Relaxed structures: Fm-3m TmN(100) on P42/mnm MgTa2O6(100)

4 cells of TmN(100) on 1 of MgTa2O6(100), with [001] along [010]; the film is strained by −1.5% and −4.0% in the plane and +1.1% along its normal. The learned potential PET-MAD placed the film on the substrate, for up to three pairs of terminations. DFT then relaxed up to 6 Å on each side of the interface, with the rest of the substrate held and the rest of the film rigid, and the same atoms of each slab alone.

The interface (8 Mg, 40 N, 48 O, 16 Ta and 40 Tm atoms), relaxed in r2SCAN+rVV10:
152
Lattice="4.7057 0 0 0 9.1756 0 0 0 57.6" pbc="T T F"
O 2.829 2.908 7.102
O 2.824 6.266 7.099
O 3.132 0 7.236
Mg 2.354 4.588 8.077
Ta 2.459 1.528 8.207
Ta 2.459 7.645 8.205
O 1.206 9.173 8.823
O 1.237 2.949 9.062
O 1.24 6.227 9.066
O 3.691 1.589 9.616
O 3.742 4.588 9.648
O 3.692 7.586 9.614
Mg 0.037 -0.001 10.493
Ta 0.013 3.071 10.524
Ta 0.014 6.106 10.525
O 0.9 4.588 11.413
O 0.942 1.605 11.457
O 0.941 7.571 11.459
O 3.284 2.977 11.932
O 3.283 6.199 11.932
O 3.244 0 11.981
Ta 2.353 1.539 12.878
Mg 2.353 4.588 12.878
Ta 2.353 7.637 12.878
O 1.456 0 13.774
O 1.403 2.984 13.828
O 1.403 6.192 13.828
O 3.756 1.604 14.28
O 3.809 4.588 14.334
O 3.756 7.571 14.28
Mg 0 0 15.23
Ta 0 3.049 15.23
Ta 0 6.127 15.23
O 0.897 4.588 16.127
O 0.95 1.604 16.18
O 0.95 7.571 16.18
O 3.303 2.984 16.633
O 3.303 6.192 16.633
O 3.25 0 16.686
Ta 2.353 1.539 17.583
Mg 2.353 4.588 17.583
Ta 2.353 7.637 17.583
O 1.456 0 18.48
O 1.403 2.984 18.533
O 1.403 6.192 18.533
O 3.756 1.604 18.986
O 3.809 4.588 19.039
O 3.756 7.571 18.986
Mg 0 0 19.936
Ta 0 3.049 19.936
Ta 0 6.127 19.936
O 0.891 4.588 20.845
O 0.943 1.607 20.892
O 0.943 7.568 20.892
O 3.311 2.984 21.395
O 3.311 6.19 21.395
O 3.249 9.174 21.41
Ta 2.368 1.516 22.29
Mg 2.362 4.586 22.309
Ta 2.368 7.658 22.29
O 1.327 2.972 23.209
O 1.328 6.2 23.208
O 1.417 9.174 23.224
O 3.628 1.607 23.782
O 3.628 7.566 23.782
O 3.548 4.584 24.02
Ta 0.069 3.061 24.59
Ta 0.068 6.108 24.587
Mg 0.033 9.172 24.788
O 0.902 4.585 25.447
O 0.455 1.76 25.836
O 0.453 7.405 25.837
Tm 0.377 2.251 28.194
Tm 0.377 6.885 28.193
Tm 2.715 4.567 28.346
N 2.736 2.274 28.357
N 0.341 4.567 28.392
N 2.736 6.861 28.356
N 0.362 9.156 28.43
Tm 2.724 9.155 28.383
N 0.379 2.274 30.737
Tm 2.729 2.278 30.699
Tm 0.372 4.567 30.687
N 2.721 4.567 30.666
N 0.379 6.861 30.736
Tm 2.729 6.856 30.698
Tm 0.375 9.155 30.707
N 2.727 9.155 30.674
Tm 0.374 2.273 33.119
N 2.728 2.274 33.12
N 0.375 4.568 33.12
Tm 2.727 4.567 33.119
Tm 0.374 6.861 33.119
N 2.728 6.862 33.12
N 0.375 9.156 33.12
Tm 2.727 9.155 33.119
N 0.375 2.274 35.535
Tm 2.727 2.273 35.535
Tm 0.374 4.567 35.535
N 2.728 4.568 35.535
N 0.375 6.862 35.535
Tm 2.727 6.861 35.535
Tm 0.374 9.155 35.535
N 2.728 9.156 35.535
Tm 0.374 2.273 37.95
N 2.728 2.274 37.95
N 0.375 4.568 37.95
Tm 2.727 4.567 37.95
Tm 0.374 6.861 37.95
N 2.728 6.862 37.95
N 0.375 9.156 37.95
Tm 2.727 9.155 37.95
N 0.375 2.274 40.365
Tm 2.727 2.273 40.365
Tm 0.374 4.567 40.365
N 2.728 4.568 40.365
N 0.375 6.862 40.365
Tm 2.727 6.861 40.365
Tm 0.374 9.155 40.365
N 2.728 9.156 40.365
Tm 0.374 2.273 42.78
N 2.728 2.274 42.78
N 0.375 4.568 42.78
Tm 2.727 4.567 42.78
Tm 0.374 6.861 42.78
N 2.728 6.862 42.78
N 0.375 9.156 42.78
Tm 2.727 9.155 42.78
N 0.375 2.274 45.196
Tm 2.727 2.273 45.195
Tm 0.374 4.567 45.195
N 2.728 4.568 45.196
N 0.375 6.862 45.196
Tm 2.727 6.861 45.195
Tm 0.374 9.155 45.195
N 2.728 9.156 45.196
Tm 0.375 2.271 47.713
N 2.727 2.275 47.726
N 0.374 4.568 47.726
Tm 2.728 4.565 47.713
Tm 0.375 6.859 47.713
N 2.727 6.862 47.726
N 0.374 9.156 47.726
Tm 2.728 9.152 47.713
N 0.374 2.272 50.105
N 2.727 4.565 50.105
N 0.374 6.859 50.105
N 2.727 9.153 50.105
Tm 2.727 2.27 50.181
Tm 0.374 4.564 50.181
Tm 2.727 6.858 50.181
Tm 0.374 9.152 50.181

The strained slab of Fm-3m TmN(100) alone (40 N and 40 Tm atoms), relaxed in r2SCAN+rVV10:
80
Lattice="4.7057 0 0 0 9.1756 0 0 0 35.84" pbc="T T F"
Tm 0.449 2.264 7.098
N 2.802 2.264 7.143
N 0.449 4.558 7.143
Tm 2.802 4.558 7.098
Tm 0.449 6.852 7.098
N 2.802 6.852 7.143
N 0.449 9.146 7.143
Tm 2.802 9.146 7.098
N 0.449 2.264 9.447
N 2.802 4.558 9.447
N 0.449 6.852 9.447
N 2.802 9.146 9.447
Tm 2.802 2.264 9.463
Tm 0.449 4.558 9.462
Tm 2.802 6.852 9.463
Tm 0.449 9.146 9.462
Tm 0.449 2.264 11.882
N 2.803 2.265 11.882
N 0.45 4.559 11.882
Tm 2.802 4.558 11.882
Tm 0.449 6.852 11.882
N 2.803 6.853 11.882
N 0.45 9.147 11.882
Tm 2.802 9.146 11.882
N 0.45 2.265 14.297
Tm 2.802 2.264 14.297
Tm 0.449 4.558 14.297
N 2.803 4.559 14.297
N 0.45 6.853 14.297
Tm 2.802 6.852 14.297
Tm 0.449 9.146 14.297
N 2.803 9.147 14.297
Tm 0.449 2.264 16.712
N 2.803 2.265 16.712
N 0.45 4.559 16.712
Tm 2.802 4.558 16.712
Tm 0.449 6.852 16.712
N 2.803 6.853 16.712
N 0.45 9.147 16.712
Tm 2.802 9.146 16.712
N 0.45 2.265 19.127
Tm 2.802 2.264 19.127
Tm 0.449 4.558 19.127
N 2.803 4.559 19.127
N 0.45 6.853 19.127
Tm 2.802 6.852 19.127
Tm 0.449 9.146 19.127
N 2.803 9.147 19.127
Tm 0.449 2.264 21.543
N 2.803 2.265 21.543
N 0.45 4.559 21.543
Tm 2.802 4.558 21.543
Tm 0.449 6.852 21.543
N 2.803 6.853 21.543
N 0.45 9.147 21.543
Tm 2.802 9.146 21.543
N 0.45 2.265 23.958
Tm 2.802 2.264 23.958
Tm 0.449 4.558 23.958
N 2.803 4.559 23.958
N 0.45 6.853 23.958
Tm 2.802 6.852 23.958
Tm 0.449 9.146 23.958
N 2.803 9.147 23.958
Tm 0.45 2.262 26.475
N 2.801 2.266 26.488
N 0.448 4.559 26.488
Tm 2.803 4.556 26.475
Tm 0.45 6.85 26.475
N 2.801 6.853 26.488
N 0.448 9.147 26.488
Tm 2.803 9.144 26.475
N 0.448 2.263 28.867
Tm 2.801 2.261 28.944
Tm 0.449 4.555 28.944
N 2.801 4.556 28.867
Tm 2.801 6.849 28.944
N 0.448 6.85 28.867
Tm 0.449 9.143 28.944
N 2.801 9.144 28.867
